Relaxed structures from a DFT study of the aqueous equilibrium [Pt(H2O)4]²⁺ + C3H3N2⁻ ⇌ [Pt(C3H4N2)(OH)(H2O)2]⁺ + H2O; ligand, in any protonation state: pyrazole

They can include metastable forms and fragments. Learned potentials proposed many of the starting structures.

A dissolved species (3 C, 9 H, 2 N, 3 O and 1 Pt atoms, charge +1, singlet), relaxed in B3LYP-D4 in a continuum of water:
18
pbc="F F F"
Pt 0.947 -0.287 0.726
C -2.696 -0.105 -1.145
C -2.271 1.149 -1.574
C -0.988 1.314 -1.027
N -0.667 0.222 -0.316
N -1.707 -0.626 -0.396
H -3.617 -0.657 -1.315
H -2.816 1.854 -2.197
H -0.293 2.146 -1.105
O 2.622 -0.836 1.841
O -0.003 -1.955 1.24
O 1.911 1.522 0.239
H 0.552 -2.698 0.957
H 2.677 1.699 0.814
H 3.306 -1.262 1.293
H -1.618 -1.518 0.103
H 2.259 1.523 -0.671
H 2.4 -1.485 2.533

A dissolved species (3 C, 9 H, 2 N, 3 O and 1 Pt atoms, charge +1, singlet), relaxed in B3LYP-D4 in a continuum of water:
18
pbc="F F F"
Pt 0.31 0.502 1.081
C -0.569 -0.188 -2.864
C -0.889 -1.473 -2.436
C -0.661 -1.471 -1.051
N -0.23 -0.257 -0.675
N -0.179 0.507 -1.78
H -0.591 0.277 -3.847
H -1.242 -2.302 -3.044
H -0.783 -2.265 -0.318
O 0.85 1.336 2.916
O -0.043 -1.337 2.051
O 0.668 2.223 0.155
H 0.014 2.861 0.483
H 1.723 1.029 3.221
H -0.101 -1.244 3.019
H 0.669 -1.983 1.892
H 0.132 1.478 -1.661
H 0.922 2.307 2.859

A dissolved species (3 C, 9 H, 2 N, 3 O and 1 Pt atoms, charge +1, singlet), relaxed in B3LYP-D4 in a continuum of water:
18
pbc="F F F"
Pt -0.288 -0.939 0.718
C 0.877 1.689 -0.331
C 0.877 2.42 -1.531
C 0.128 1.661 -2.425
N -0.277 0.558 -1.769
N 0.169 0.562 -0.501
H 1.339 1.91 0.627
H 1.361 3.375 -1.719
H -0.142 1.822 -3.466
O -0.752 -2.548 1.963
O -1.308 -1.757 -0.779
O 0.759 -0.033 2.306
H -0.84 -0.248 -2.062
H -1.263 -3.234 1.495
H -1.302 -2.286 2.723
H -0.864 -2.591 -0.999
H 0.165 0.295 3.003
H 1.364 -0.656 2.748

A dissolved species with 12 outer waters (3 C, 33 H, 2 N, 15 O and 1 Pt atoms, charge +1, singlet), relaxed in B3LYP-D4 in a continuum of water:
54
pbc="F F F"
Pt -0.255 -0.774 -1.233
C -1.134 -2.119 -5.012
C -0.748 -3.363 -4.521
C -0.392 -3.137 -3.18
N -0.555 -1.838 -2.891
N -1.003 -1.235 -4.006
H -1.487 -1.803 -5.991
H -0.728 -4.307 -5.058
H -0.033 -3.827 -2.421
O 0.025 0.309 0.509
O 0.37 -2.464 -0.18
O -0.781 0.84 -2.304
H -1.423 1.366 -1.785
H 0.807 -0.089 0.998
H -0.316 -2.708 0.523
H 1.141 -2.166 0.369
H -1.182 -0.226 -3.946
H 0.168 1.304 0.406
O -2.354 2.568 -0.609
H -1.478 2.83 -0.236
H -2.704 3.365 -1.034
O 0.75 -2.21 3.748
H 0.177 -1.515 4.166
H 1.106 -2.738 4.478
O -1.012 -0.319 4.598
H -1.486 -0.232 3.731
H -0.632 0.556 4.768
O 1.364 2.365 -2.251
H 1.431 2.931 -3.034
H 0.535 1.801 -2.373
O 1.54 4.369 2.099
H 1.337 4.051 2.994
H 2.507 4.317 2.038
O 3.064 0.272 -1.656
H 2.557 1.086 -1.894
H 2.366 -0.404 -1.584
O 0.254 2.887 0.181
H 0.769 2.932 -0.66
H 0.738 3.416 0.86
O -4.089 1.304 1.113
H -3.503 1.786 0.479
H -4.739 0.849 0.557
O -1.229 -2.95 1.85
H -0.546 -2.867 2.552
H -1.731 -2.105 1.924
O 4.245 0.131 0.826
H 4.339 1.017 1.208
H 3.855 0.277 -0.073
O -2.14 -0.342 2.119
H -1.399 -0.044 1.546
H -2.917 0.186 1.812
O 1.946 -1.132 1.544
H 1.758 -1.469 2.449
H 2.848 -0.734 1.49
